Relaxed surfaces of RbLiSn2 (P-1)

Miller indices refer to the conventional cell with roughly a = 6.5 Å, b = 11.7 Å, c = 14.0 Å, alpha = 92.7°, beta = 94.7°, gamma = 92.6°. A slab's termination, or an adsorbate's site, needn't be the most stable one. Unless it was free, the lattice is the bulk crystal's, which may come from another functional.

A (110) slab (16 Li, 16 Rb and 32 Sn atoms), relaxed in r2SCAN+rVV10 with the first 28 atoms held:
64
Lattice="13.3052 0 0 -0.1768 13.9364 0 0 0 25.4164" pbc="T T F"
Sn 10.217 3.796 10.848
Sn 12.542 2.016 10.977
Sn 7.315 9.009 10.985
Sn 9.695 10.709 11.018
Li 7.781 2.238 11.183
Sn 4.858 2.06 11.308
Sn 1.623 9.122 11.416
Li 4.471 9.294 11.406
Li 2.029 2.174 11.545
Li 11.996 8.995 11.685
Rb 0.227 5.437 11.782
Rb 6.648 5.463 11.828
Rb 13.051 12.312 11.802
Rb 6.524 12.635 11.823
Rb 3.301 6.357 13.588
Rb 9.723 6.383 13.634
Rb 3.249 13.121 13.593
Rb 10.027 13.444 13.615
Li 11.258 2.824 13.731
Li 7.921 9.645 13.871
Li 5.478 2.526 14.01
Sn 8.326 2.698 14.001
Sn 5.091 9.76 14.108
Li 2.169 9.581 14.233
Sn 0.255 1.11 14.398
Sn 2.635 2.81 14.432
Sn 10.713 9.803 14.439
Sn 13.037 8.024 14.568
Rb 6.332 6.784 7.887
Rb 6.822 13.624 7.862
Rb 0.056 13.699 7.86
Rb 12.845 6.656 7.952
Sn 11.585 3.099 8.3
Sn 8.383 10.129 8.401
Li 8.749 3.197 8.541
Sn 5.905 3.145 8.743
Li 11.216 10.074 8.749
Sn 3.537 1.494 8.773
Sn 0.709 10.113 8.759
Li 1.112 3.072 8.865
Sn 3.041 8.446 8.922
Li 5.476 10.082 8.894
Sn 10.164 0.904 9.807
Sn 3.537 4.36 9.921
Sn 9.711 7.851 9.88
Sn 3.012 11.392 9.927
Sn 6.938 0.428 15.49
Sn 0.239 3.968 15.536
Sn 6.412 7.459 15.495
Sn 13.091 10.916 15.609
Li 4.473 1.738 16.523
Sn 6.908 3.374 16.494
Li 8.837 8.747 16.552
Sn 6.413 10.326 16.644
Sn 9.241 1.707 16.657
Li 12.038 1.746 16.667
Sn 4.044 8.674 16.674
Li 1.2 8.623 16.875
Sn 1.567 1.691 17.015
Sn 11.67 8.72 17.116
Rb 3.618 5.036 17.529
Rb 10.41 5.164 17.465
Rb 2.95 12.132 17.554
Rb 9.717 12.057 17.556

A (11-2) slab (24 Li, 24 Rb and 48 Sn atoms), relaxed in r2SCAN+rVV10 with the first 32 atoms held:
96
Lattice="13.3052 0 0 -6.7705 17.2769 0 0 0 28.514" pbc="T T F"
Li 1.25 8.648 12.498
Li -5.384 17.267 12.7
Sn 11.862 0.231 12.805
Sn -1.682 8.728 12.785
Li 8.775 8.604 12.904
Li 8.939 0.177 13.016
Sn 4.178 0.48 13.027
Sn 5.931 9.095 13.038
Sn 6.572 2.067 13.132
Sn 3.457 10.655 13.178
Rb 9.998 4.277 13.745
Rb 3.22 4.018 13.94
Rb 0.227 12.714 13.864
Rb 6.648 12.764 13.882
Sn 3.552 7.785 14.122
Sn -3.088 10.861 14.228
Sn -0.268 16.493 14.286
Sn -0.137 2.292 14.392
Rb 0.195 6.059 14.574
Rb -3.582 14.64 14.65
Rb 3.301 14.59 14.632
Rb 6.722 5.8 14.769
Sn 6.492 16.699 15.336
Sn 10.147 8.01 15.382
Sn 10.789 0.982 15.476
Sn -0.763 9.598 15.487
Li 7.781 9.9 15.498
Li 7.945 1.473 15.61
Sn 5.097 1.349 15.729
Sn 4.858 9.847 15.709
Li 2.029 10.088 15.814
Li 2.165 1.429 16.016
Sn 1.436 5.281 8.176
Li -1.415 5.554 8.257
Sn -4.698 13.852 8.274
Sn 0.971 14.229 8.262
Sn 9.048 5.652 8.401
Li -1.859 14.263 8.523
Li 5.696 14.32 8.532
Li 4.276 5.746 8.553
Sn 3.179 16.011 8.6
Sn 6.766 7.391 8.746
Rb 3.279 9.344 8.68
Rb 6.624 0.553 8.834
Rb -0.006 0.783 8.857
Rb -3.29 9.334 8.864
Sn 6.661 4.474 9.545
Sn 0.143 7.555 9.584
Sn 3.276 13.144 9.643
Sn -3.588 16.205 9.725
Rb 3.391 2.711 10.228
Rb 6.626 11.178 10.154
Rb 9.876 2.533 10.344
Rb -0.073 11.43 10.449
Sn -0.031 4.74 10.783
Sn 2.41 6.28 10.878
Sn -3.347 13.405 10.944
Sn 7.45 14.836 10.891
Li -2.305 6.607 10.969
Sn 1.668 15.158 11.07
Li 4.545 15.393 11.086
Sn 8.156 6.362 11.181
Li 5.297 6.808 11.297
Li -1.241 15.498 11.51
Li -2.115 11.856 17.004
Li 11.423 3.269 17.217
Sn 8.564 3.715 17.333
Li 5.404 11.961 17.428
Sn 8.281 12.196 17.444
Li 5.72 3.47 17.545
Sn 1.005 3.797 17.636
Sn 2.499 12.518 17.623
Sn -0.009 13.949 17.57
Sn 3.446 5.337 17.731
Rb -3.283 15.924 18.065
Rb 6.843 7.544 18.17
Rb 0.024 7.366 18.286
Rb 3.324 16.176 18.36
Sn 0.232 11.15 18.789
Sn 3.271 2.522 18.93
Sn 6.673 14.21 18.871
Sn 10.059 5.603 18.969
Rb 6.705 0.743 19.65
Rb 3.421 9.294 19.657
Rb -3.209 9.524 19.68
Rb 0.136 0.733 19.835
Sn 9.954 2.687 19.768
Sn 6.77 11.343 19.914
Li -0.862 4.331 19.961
Li 4.254 13.034 19.982
Li -1.496 13.092 19.991
Sn 7.672 4.425 20.113
Sn 1.343 13.502 20.24
Li 4.829 4.523 20.257
Sn 1.979 4.796 20.338
Sn -4.327 13.125 20.252

A (-111) slab (16 Li, 16 Rb and 32 Sn atoms), relaxed in r2SCAN+rVV10 with the first 30 atoms held:
64
Lattice="13.1497 0 0 2.1917 14.888 0 0 0 25.2946" pbc="T T F"
Sn 11.181 5.754 10.568
Sn 11.22 11.097 10.825
Rb 1.683 0.075 11.032
Sn 13.233 3.596 10.958
Sn 10.415 2.873 11.071
Sn 5.492 5.47 11.107
Rb 10.387 14.699 11.25
Sn 3.792 11.182 11.447
Li 2.687 4.514 11.488
Rb 14.117 8.592 11.539
Li 13.885 12.062 11.469
Rb 7.462 8.699 11.735
Sn 4.799 2.571 11.867
Li 8.558 4.986 11.946
Li 6.536 12.307 12.004
Li 11.985 4.633 13.29
Li 9.963 11.954 13.349
Sn 13.722 14.369 13.427
Rb 11.058 8.241 13.56
Li 4.636 4.878 13.826
Sn 1.579 5.758 13.848
Rb 4.403 8.348 13.756
Li 2.684 12.426 13.806
Rb 8.134 2.241 14.045
Sn 13.029 11.47 14.188
Sn 8.105 14.067 14.223
Rb 1.497 1.977 14.263
Sn 5.287 13.344 14.337
Sn 7.301 5.843 14.47
Sn 7.34 11.186 14.726
Rb 8.168 6.355 8.23
Rb 1.816 6.786 8.187
Sn 10.506 12.626 8.249
Rb 5.121 0.073 8.281
Li 6.927 10.498 8.35
Sn 11.664 3.773 8.43
Li 12.574 10.694 8.442
Rb 13.865 14.494 8.473
Li 9.105 2.674 8.582
Li 1.46 3.201 8.648
Sn 9.787 9.767 8.572
Sn 4.667 12.224 8.784
Sn 2.126 10.936 8.9
Sn 4.105 3.742 9.09
Sn 4.475 9.264 9.33
Sn 6.799 3.163 9.87
Sn 8.535 11.882 10.218
Sn 9.985 5.058 15.077
Sn 11.722 13.777 15.425
Sn 14.045 7.676 15.965
Sn 14.416 13.198 16.205
Sn 3.245 6.004 16.395
Sn 0.704 4.716 16.511
Li 3.911 13.739 16.647
Sn 8.734 7.173 16.722
Li 9.415 14.266 16.713
Rb 4.655 2.446 16.821
Li 5.947 6.246 16.852
Li 11.594 6.442 16.945
Sn 6.857 13.167 16.865
Rb 11.208 1.979 17.014
Sn 8.015 4.314 17.046
Rb 3.555 10.154 17.108
Rb 10.353 10.585 17.064

A (1-11) slab (16 Li, 16 Rb and 32 Sn atoms), relaxed in r2SCAN+rVV10 with the first 26 atoms held:
64
Lattice="13.1497 0 0 -4.167 15.1777 0 0 0 25.7149" pbc="T T F"
Sn -1.93 7.288 10.792
Sn 3.811 13.374 10.771
Sn -0.904 14.743 10.846
Rb 4.403 3.273 10.94
Sn 3.792 6.91 11.294
Li 0.735 7.52 11.929
Li 1.7 15.022 11.869
Sn 1.21 1.373 12.088
Rb 0.509 11.267 12.056
Rb 7.146 11.608 12.086
Sn 8.671 0.792 12.271
Li 6.536 7.318 12.482
Li 7.571 15.035 12.527
Li 9.963 6.121 13.188
Li -2.152 13.839 13.233
Sn -0.121 5.186 13.444
Sn 7.34 4.606 13.627
Rb 10.387 9.549 13.629
Rb 3.874 9.889 13.659
Li 2.684 6.134 13.846
Li 3.649 13.636 13.786
Sn 0.591 14.246 14.421
Rb 4.147 2.706 14.775
Sn 5.287 6.413 14.869
Sn 0.573 7.782 14.944
Sn 6.313 13.868 14.923
Rb 2.8 11.821 7.812
Sn 9.836 7.93 8.196
Rb 7.748 11.561 8.295
Sn 4.299 6.886 8.399
Li 12.339 0.37 8.533
Li 6.924 7.954 8.455
Li 4.705 0.5 8.765
Rb 1.069 5.177 8.94
Li -0.5 8.702 8.862
Sn 1.671 1.368 9.149
Sn 2.192 8.65 9.458
Sn 7.319 0.95 9.58
Rb 7.801 4.782 9.709
Sn 5.815 15.084 9.708
Sn 4.922 9.347 10.038
Sn -2.561 10.168 10.065
Sn -3.6 14.054 10.484
Rb 11.358 3.218 10.798
Sn 8.52 8.288 10.822
Rb 10.342 2.76 14.917
Sn 9.013 12.868 14.893
Sn 7.983 7.103 15.231
Sn 6.944 10.989 15.65
Sn -0.539 11.81 15.677
Rb 0.75 1.196 16.006
Sn -1.431 6.072 16.007
Sn 1.231 5.029 16.135
Sn 2.191 12.506 16.256
Sn 6.88 4.61 16.566
Rb 7.481 0.802 16.775
Li 3.845 5.478 16.95
Li 4.884 12.454 16.853
Li 9.361 5.608 17.182
Li -2.541 13.203 17.26
Sn 0.084 14.27 17.316
Rb 9.785 9.596 17.42
Sn 7.697 13.226 17.518
Rb 1.584 9.335 17.902

A (1-20) slab (40 Li, 40 Rb and 80 Sn atoms), relaxed in r2SCAN+rVV10 with the first 44 atoms held:
160
Lattice="13.9376 0 0 1.3133 17.2522 0 0 0 39.5545" pbc="T T F"
Sn 8.894 2.021 16.646
Sn 11.686 0.897 16.932
Rb 1.792 15.532 17.083
Li 3.938 3.692 17.409
Sn 3.48 6.464 17.49
Rb 8.673 15.59 17.473
Sn 11.176 3.654 17.717
Rb 7.297 11.781 17.734
Li 10.719 6.427 17.798
Rb 14.178 11.839 18.123
Sn 2.971 9.221 18.275
Sn 5.762 8.097 18.561
Sn 3.89 12.773 18.588
Sn 9.89 9.14 18.735
Sn 12.803 8.152 18.825
Li 3.24 1.134 18.946
Sn 5.006 15.515 18.96
Li 10.875 12.169 19.176
Li 11.958 15.704 19.246
Sn 10.016 1.403 19.279
Rb 0.623 4.514 19.38
Rb 7.796 4.525 19.411
Rb 6.479 0.716 20.143
Rb 13.652 0.727 20.174
Sn 4.259 3.838 20.276
Li 3.63 6.789 20.309
Li 4.714 10.324 20.379
Li 11.035 4.108 20.609
Sn 10.582 6.978 20.594
Sn 2.785 14.341 20.73
Sn 5.698 13.353 20.819
Sn 11.699 9.72 20.967
Sn 9.826 14.396 20.994
Sn 12.618 13.272 21.279
Rb 1.411 10.654 21.431
Sn 3.099 1.587 21.838
Rb 8.291 10.713 21.821
Li 4.87 16.067 21.756
Li 10.337 1.549 22.146
Rb 6.915 6.904 22.082
Sn 12.108 16.029 22.065
Rb 13.796 6.962 22.471
Sn 2.589 4.344 22.623
Sn 5.381 3.22 22.909
Sn 11.703 12.954 7.434
Sn 10.049 10.903 8.604
Sn 13.054 10.777 8.719
Rb 14.179 7.292 8.762
Li 11.767 15.305 8.969
Rb 7.645 8.08 9.144
Rb 8.277 14.178 9.068
Sn 10.56 2.502 9.611
Sn 3.326 5.25 9.699
Rb 6.941 3.34 9.788
Rb 1.184 13.943 9.777
Sn 3.81 8.06 10.048
Sn 8.891 0.193 10.227
Sn 11.578 12.658 10.444
Sn 11.88 0.088 10.451
Li 11.336 9.39 10.646
Li 4.661 10.643 10.603
Rb 14.066 3.119 11.072
Sn 5.1 13.382 11.305
Sn 5.399 6.184 11.68
Li 10.533 4.499 11.848
Li 11.523 15.219 11.818
Rb 1.014 10.436 11.974
Sn 12.523 6.539 12.068
Sn 9.566 7.273 12.128
Li 3.635 4.032 12.226
Sn 2.37 6.614 12.179
Rb 8.534 11.409 12.269
Sn 10.24 1.523 12.468
Li 4.457 15.622 12.723
Li 4.481 8.479 13.005
Li 11.713 11.778 13.1
Sn 4.977 11.148 13.34
Rb 7.972 17.028 13.323
Sn 11.642 8.92 13.441
Sn 3.115 13.367 13.642
Rb 14.583 16.513 13.771
Sn 2.82 0.625 14.103
Sn 6.158 13.638 14.09
Sn 10.621 14.302 14.316
Rb 7.375 4.666 14.546
Li 3.949 6.075 14.579
Sn 10.894 6.311 14.592
Li 10.869 3.027 14.849
Sn 3.851 3.211 14.753
Sn 13.382 13.077 14.781
Li 11.271 17.083 14.923
Rb 14.254 4.781 15.202
Rb 8.162 8.905 15.242
Rb 0.882 8.59 15.341
Sn 4.64 8.686 15.92
Li 5.01 15.472 15.928
Li 3.83 11.56 16.004
Sn 10.816 11.979 16.064
Li 11.464 9.156 16.315
Sn 4.77 0.982 16.364
Sn 1.857 1.799 16.535
Sn 12.038 14.556 16.837
Sn 3.55 7.938 22.718
Sn 12.418 3.442 23.02
Sn 9.505 4.26 23.191
Li 4.125 13.338 23.24
Sn 4.773 10.515 23.491
Li 10.579 7.021 23.626
Li 11.759 10.933 23.551
Sn 10.948 13.807 23.634
Rb 14.706 13.904 24.214
Rb 7.427 13.588 24.313
Rb 13.958 0.46 24.353
Li 4.317 5.411 24.632
Li 3.406 2.214 24.706
Sn 10.425 2.03 24.801
Sn 2.206 9.417 24.773
Rb 6.9 0.575 25.009
Sn 4.694 16.182 24.962
Li 11.639 16.419 24.975
Sn 4.967 8.191 25.238
Sn 11.456 4.617 25.452
Sn 9.431 8.856 25.465
Rb 1.005 5.981 25.784
Sn 12.473 9.127 25.912
Sn 3.946 13.573 26.114
Rb 7.616 5.466 26.231
Sn 10.611 11.346 26.214
Li 3.876 10.715 26.454
Li 11.107 14.014 26.549
Li 11.131 6.871 26.831
Sn 4.035 3.719 27.086
Li 10.64 1.209 27.328
Rb 7.054 11.084 27.285
Sn 6.022 15.221 27.427
Sn 13.219 15.88 27.375
Sn 3.065 15.954 27.487
Rb 14.574 12.058 27.58
Li 3.742 0.742 27.707
Li 4.065 7.275 27.737
Sn 10.19 16.309 27.874
Sn 10.488 9.111 28.249
Rb 0.209 2.122 28.482
Li 4.253 13.103 28.908
Li 10.928 11.85 28.951
Sn 2.395 5.154 29.103
Sn 4.01 9.835 29.111
Sn 5.384 5.048 29.327
Sn 11.778 14.434 29.507
Rb 7.334 1.901 29.767
Rb 14.404 8.551 29.777
Sn 3.715 2.74 29.944
Sn 12.262 17.244 29.855
Rb 7.943 14.413 30.411
Rb 7.311 8.315 30.487
Li 3.821 7.188 30.586
Sn 2.535 11.717 30.835
Rb 1.41 15.201 30.793
Sn 5.539 11.59 30.951
Sn 3.885 9.54 32.121

A (-122) slab (40 Li, 40 Rb and 80 Sn atoms), relaxed in r2SCAN+rVV10 with the first 44 atoms held:
160
Lattice="17.3022 0 0 -8.5759 16.3763 0 0 0 36.7469" pbc="T T F"
Rb 7.306 10.728 15.947
Rb 2.97 2.351 16.028
Li 8.43 6.458 16.259
Sn 10.309 4.263 16.423
Sn 3.899 8.328 16.447
Sn -4.492 15.04 16.376
Sn 16.777 0.337 16.634
Sn -2.69 12.648 16.61
Sn 5.7 5.936 16.682
Li -7.222 14.518 16.799
Rb 6.814 2.249 17.029
Rb 11.204 10.248 17.111
Sn -3.44 7.424 17.485
Rb 14.089 3.711 17.596
Sn -0.621 6.459 17.65
Sn 2.99 5.745 17.728
Li 0.736 15.737 17.743
Li 11.034 6.849 17.827
Rb 1.099 12.028 17.975
Sn 7.438 14.141 18.141
Li 4.343 15.012 18.115
Sn -2.159 15.034 18.223
Sn 8.26 8.242 18.524
Li 1.758 8.264 18.632
Sn -1.337 9.135 18.606
Rb 5.001 11.249 18.771
Li 3.643 0.051 18.919
Sn 11.686 1.155 19.019
Li 5.365 7.539 19.004
Sn 15.298 0.441 19.097
Rb 0.587 3.189 19.15
Sn -7.762 15.852 19.262
Rb -5.104 13.028 19.636
Rb 7.862 4.651 19.717
Li -3.98 8.758 19.948
Sn 8.976 0.964 20.065
Sn -2.101 6.563 20.113
Sn 8.791 10.628 20.136
Sn 4.367 2.637 20.324
Sn 2.202 14.948 20.3
Sn 10.592 8.236 20.371
Li 6.246 0.442 20.488
Rb 11.706 4.549 20.719
Rb -1.206 12.548 20.8
Sn 5.699 10.405 8.14
Rb 5.795 6.804 8.41
Sn 3.054 9.296 8.373
Rb 7.108 13.651 8.737
Li 0.958 10.977 9.082
Rb -0.955 7.569 9.225
Sn -1.783 11.604 9.221
Sn 3.629 12.108 9.294
Rb -4.234 14.454 9.384
Sn 6.825 1.506 10.329
Rb 0.365 14.504 10.311
Li 1.782 3.045 10.453
Sn 3.996 1.437 10.75
Sn 5.311 4.067 10.724
Li 7.198 10.646 10.745
Sn -3.219 9.781 10.897
Sn 4.55 9.762 10.86
Sn -1.168 3.354 11.026
Sn 10.034 13.09 11.133
Rb 11.183 7.461 11.415
Rb 2.306 7.002 11.481
Sn -0.471 10.408 11.704
Li 7.83 3.734 11.794
Li 2.226 11.365 11.769
Sn -2.461 12.491 11.943
Li -5.221 11.482 12.013
Rb 6.126 16.258 12.15
Li 13.825 4.188 12.255
Li 4.83 12.2 12.502
Sn 9.389 10.498 12.552
Sn 7.6 12.865 12.639
Sn -1.162 5.84 12.741
Li 3.611 3.829 12.852
Sn 5.687 1.981 13.045
Sn 0.946 3.806 12.999
Sn 2.977 14.411 12.976
Rb 1.664 0.002 13.225
Rb 6.381 7.937 13.33
Rb 9.281 1.137 13.69
Sn 11.663 4.188 13.857
Sn 8.937 5.151 13.865
Li -4.017 13.595 14.019
Sn -1.562 3.091 14.071
Li 6.077 4.592 14.095
Sn 10.163 12.823 14.15
Li -0.293 12.866 14.118
Rb -3.139 9.565 14.503
Sn 2.607 11.875 14.55
Sn 3.383 5.962 14.826
Li 14.077 5.826 14.865
Rb 0.621 8.75 14.887
Sn 11.058 6.848 14.977
Li 7.526 14.224 15.212
Sn 4.77 13.672 15.303
Sn -1.732 15.2 15.338
Li 0.448 5.214 15.377
Rb 12.97 0.98 15.503
Sn 1.997 14.534 15.676
Sn 4.104 8.743 21.07
Rb 1.706 5.92 21.244
Li 14.229 1.686 21.37
Sn 7.832 8.077 21.409
Sn 1.331 9.604 21.444
Li -1.425 9.052 21.535
Sn 3.618 0.052 21.77
Sn 11.293 0.938 21.921
Li 0.6 1.074 21.882
Rb 5.479 14.526 21.86
Sn 3.494 11.401 22.197
Rb 9.239 13.711 22.244
Li 6.394 10.41 22.629
Sn -4.063 10.454 22.597
Li 8.599 2.308 22.652
Sn -1.063 3.809 22.676
Li 10.118 9.682 22.728
Sn 5.74 1.749 22.882
Sn 3.013 2.712 22.89
Rb 5.396 5.763 23.057
Rb -0.28 15.339 23.417
Rb 13.012 6.898 23.522
Sn 13.73 3.094 23.748
Sn 8.99 4.919 23.702
Sn 3.123 8.865 23.771
Li 11.065 3.071 23.895
Sn 15.838 1.06 24.006
Sn -1.5 10.411 24.108
Li 1.27 11.076 24.245
Sn -3.288 12.778 24.195
Li 0.851 2.712 24.492
Rb -0.025 7.018 24.597
Li -5.981 11.794 24.734
Sn 8.561 10.786 24.804
Li 6.846 3.166 24.953
Li 3.874 11.911 24.978
Sn 6.571 12.868 25.043
Rb -5.082 15.816 25.332
Rb 3.795 16.274 25.266
Sn -3.934 10.187 25.614
Sn -1.458 3.546 25.721
Sn 9.32 13.495 25.85
Sn 1.55 13.514 25.887
Sn 9.366 2.833 26.023
Sn 10.681 5.463 25.997
Li -1.097 12.63 26.002
Li 12.894 3.855 26.294
Sn 7.852 5.394 26.418
Rb 5.736 8.772 26.435
Rb 10.334 8.822 27.363
Sn 2.471 11.168 27.453
Sn 7.883 11.672 27.526
Rb 7.055 15.707 27.522
Li 5.143 12.3 27.665
Rb -1.007 9.625 28.01
Rb 8.881 0.096 28.337
Sn 3.047 13.98 28.374
Sn 0.401 12.871 28.607

A (120) slab (24 Li, 24 Rb and 48 Sn atoms), relaxed in r2SCAN+rVV10 with the first 42 atoms held:
96
Lattice="13.9376 0 0 -0.2128 17.5371 0 0 0 30.2875" pbc="T T F"
Li 2.308 9.245 12.448
Rb 5.547 10.486 12.708
Rb 12.72 10.516 12.693
Sn 3.834 6.812 12.92
Sn 10.754 7.278 12.942
Sn 8.408 0.348 13.09
Sn 1.276 17.418 13.069
Rb 6.483 14.21 13.302
Rb 13.247 14.18 13.317
Li 9.722 15.451 13.562
Sn 2.026 4.673 13.783
Sn 2.945 15.155 13.872
Sn 4.28 0.309 14.146
Sn 11.321 0.563 14.058
Li 9.011 5.334 14.306
Li 2.625 12.331 14.386
Sn 9.863 12.642 14.384
Rb 12.314 4.333 14.769
Rb 5.433 3.954 14.877
Sn 9.1 2.47 14.994
Li 9.713 9.888 15.069
Li 2.148 2.211 15.218
Sn 2.761 9.629 15.293
Rb 6.428 8.144 15.41
Rb 13.485 7.766 15.518
Sn 1.785 16.994 15.903
Li 9.024 17.305 15.901
Li 2.85 6.765 15.981
Sn 7.581 11.789 16.141
Sn 0.54 11.535 16.23
Sn 8.703 14.48 16.415
Sn 9.835 7.425 16.504
Li 1.927 14.184 16.725
Rb 5.165 15.426 16.985
Rb 12.338 15.455 16.97
Sn 3.453 11.751 17.198
Sn 10.373 12.218 17.219
Sn 1.107 4.82 17.346
Sn 8.027 5.287 17.367
Rb 6.314 1.612 17.579
Rb 13.079 1.582 17.595
Li 9.553 2.853 17.839
Sn 10.59 14.867 7.969
Rb 6.904 9.538 8.844
Rb 13.762 9.524 8.843
Sn 2.103 12.773 8.764
Sn 8.838 12.817 8.963
Rb -0.091 15.662 9.337
Rb 6.866 15.738 9.313
Sn 3.332 10.25 9.49
Li 10.186 10.358 9.629
Sn 11.79 12.666 9.563
Sn 10.122 7.564 10.05
Li 3.226 7.494 10.219
Sn 4.722 12.692 10.18
Sn 3.127 4.737 10.936
Sn 10.157 14.66 10.914
Rb 6.655 3.446 11.049
Rb 13.703 2.998 11.092
Li 2.873 14.519 11.186
Li 10.312 17.339 11.204
Li 10.098 5.103 11.33
Sn 2.112 11.898 11.593
Li 9.418 12.149 11.679
Sn 0.944 6.592 11.905
Sn 7.868 6.836 11.948
Sn 9.026 9.432 12.146
Sn 10.159 2.499 12.213
Li 3.037 2.237 12.372
Li 8.824 9.862 17.916
Sn 2.835 2.666 18.142
Sn 1.702 9.6 18.074
Sn 3.993 5.263 18.339
Sn 10.917 5.506 18.383
Li 2.23 17.487 18.608
Sn 9.749 0.201 18.695
Li 1.763 6.995 18.958
Li 1.336 12.296 19.084
Li 8.775 15.116 19.101
Rb 5.206 8.652 19.238
Rb 12.096 9.101 19.196
Sn 8.735 7.361 19.352
Sn 1.492 14.976 19.373
Li 8.635 4.604 20.069
Sn 6.926 16.944 20.108
Sn 1.739 4.534 20.238
Li 1.675 1.741 20.658
Sn -0.142 16.969 20.725
Sn 8.529 1.848 20.798
Rb 4.782 13.897 20.975
Rb 11.74 13.973 20.95
Sn 2.811 16.818 21.324
Rb 4.957 2.561 21.443
Rb 12.037 2.574 21.444
Sn 9.546 16.862 21.524
Sn 1.058 14.769 22.318

A (120) slab (40 Li, 40 Rb and 80 Sn atoms), relaxed in r2SCAN+rVV10 with the first 42 atoms held:
160
Lattice="13.9376 0 0 -0.2128 17.5371 0 0 0 38.8419" pbc="T T F"
Li 1.927 14.184 16.725
Rb 5.165 15.426 16.985
Rb 12.338 15.455 16.97
Sn 3.453 11.751 17.198
Sn 10.373 12.218 17.219
Sn 1.107 4.82 17.346
Sn 8.027 5.287 17.367
Rb 6.314 1.612 17.579
Rb 13.079 1.582 17.595
Li 9.553 2.853 17.839
Sn 2.777 2.557 18.15
Sn 1.644 9.613 18.06
Sn 10.939 5.503 18.335
Sn 3.899 5.248 18.423
Li 8.63 10.273 18.584
Sn 9.694 0.044 18.661
Li 2.243 17.27 18.663
Rb 11.933 9.272 19.046
Rb 5.052 8.893 19.154
Sn 8.719 7.409 19.271
Li 9.331 14.827 19.346
Li 1.767 7.15 19.496
Sn 2.379 14.568 19.57
Rb 6.046 13.084 19.688
Rb 13.103 12.705 19.796
Sn 1.617 4.396 20.181
Li 8.855 4.707 20.178
Li 2.468 11.704 20.258
Sn 7.199 16.729 20.419
Sn 0.159 16.474 20.507
Sn 8.534 1.882 20.692
Sn 9.454 12.364 20.782
Li 1.758 1.586 21.003
Rb 12.17 2.857 21.247
Rb 4.997 2.828 21.262
Sn 3.071 16.69 21.475
Sn 9.991 17.157 21.496
Sn 0.726 9.759 21.623
Sn 7.645 10.226 21.644
Rb 12.697 6.522 21.872
Rb 5.933 6.551 21.857
Li 9.171 7.793 22.116
Rb 6.141 13.512 7.81
Rb 13.279 12.071 7.924
Sn 10.295 14.771 8.126
Sn 9.603 12.026 8.777
Sn 2.64 13.358 8.88
Sn 2.782 10.457 9.201
Rb 6.512 9.196 9.702
Li 10.255 9.504 9.754
Rb 13.008 5.116 9.919
Rb 13.49 16.509 9.871
Li 2.609 7.693 10.03
Rb 6.564 4.259 10.111
Sn 9.615 6.736 10.263
Sn 8.424 14.167 10.39
Li 9.794 16.615 10.544
Sn 11.31 13.61 10.665
Sn 2.827 4.805 10.786
Sn 4.319 12.192 11.031
Sn 1.338 12.074 11.191
Sn 10.963 1.75 11.484
Li 2.718 14.61 11.45
Li 9.352 11.781 11.725
Sn 4.488 6.949 12.051
Li 10.04 4.308 12.168
Li 2.718 9.617 12.221
Li 3.284 2.314 12.29
Sn 9.264 8.921 12.345
Sn 1.473 6.823 12.542
Sn 8.679 0.382 12.815
Sn 8.175 6.35 12.815
Sn 11.181 6.806 12.807
Sn 1.608 17.437 12.811
Rb 12.754 10.266 12.904
Li 9.772 14.975 13.022
Rb 6.37 14.744 13.184
Rb 6.083 10.443 13.517
Sn 11.441 17.354 13.535
Rb 13.335 14.147 13.609
Rb 13.764 3.373 13.668
Sn 3.324 4.929 13.748
Li 2.679 12.273 13.91
Rb 6.651 3.337 14.204
Sn 2.922 15.21 14.167
Sn 4.394 0.291 14.319
Sn 10.318 2.247 14.418
Sn 9.606 12.49 14.403
Li 9.996 5.079 15.055
Sn 2.712 9.67 15.226
Li 9.511 9.916 15.292
Li 2.874 2.533 15.388
Rb 5.945 7.466 15.549
Li 9.261 17.219 15.595
Rb 13.316 7.619 15.661
Sn 1.572 17.26 15.733
Li 2.609 6.841 15.982
Sn 0.575 11.555 16.212
Sn 8.712 14.493 16.357
Sn 7.489 11.868 16.453
Sn 9.727 7.494 16.554
Sn 1.371 14.483 22.288
Sn 3.609 10.109 22.389
Sn 2.386 7.484 22.485
Sn 10.523 10.422 22.63
Li 8.489 15.136 22.86
Sn 9.526 4.717 23.109
Li 1.837 4.758 23.247
Rb 11.72 14.358 23.181
Rb 5.154 14.511 23.292
Li 8.437 1.907 23.454
Li 1.587 12.061 23.55
Sn 8.386 12.307 23.616
Li 1.102 16.898 23.786
Sn 0.993 2.193 24.424
Sn 1.492 9.487 24.438
Sn 6.917 4.149 24.523
Rb 4.66 1.102 24.638
Sn 8.176 6.767 24.675
Li 8.419 9.704 24.932
Sn 7.774 17.048 25.094
Rb 11.484 1.067 25.174
Rb 11.7 7.83 25.233
Sn 13.594 4.623 25.307
Rb 5.015 11.534 25.325
Rb 4.728 7.233 25.658
Li 1.326 7.002 25.82
Rb 12.282 11.711 25.938
Sn 2.632 4.058 26.027
Sn 9.49 4.54 26.031
Sn -0.083 15.171 26.035
Sn 2.923 15.627 26.027
Sn 9.625 15.154 26.3
Sn 1.834 13.056 26.497
Li 8.027 2.126 26.552
Li 8.38 12.36 26.621
Li 1.271 0.132 26.674
Sn 6.61 15.028 26.791
Li 1.746 10.196 27.117
Sn 0.348 2.69 27.358
Li 8.381 7.367 27.392
Sn 9.76 9.903 27.651
Sn 6.779 9.785 27.811
Sn 8.271 17.172 28.055
Sn 13.725 8.367 28.177
Li 1.304 5.362 28.298
Sn 2.674 7.81 28.452
Sn 1.484 15.241 28.578
Rb 4.747 0.181 28.731
Li 8.489 14.284 28.812
Rb 12.028 16.861 28.923
Rb 11.546 5.468 28.971
Li 0.844 12.473 29.088
Rb 4.586 12.781 29.14
Sn 8.316 11.52 29.641
Sn 8.458 8.619 29.962
Sn 1.495 9.951 30.065
Sn 0.803 7.206 30.716
Rb 11.757 9.906 30.917
Rb 4.958 8.465 31.032
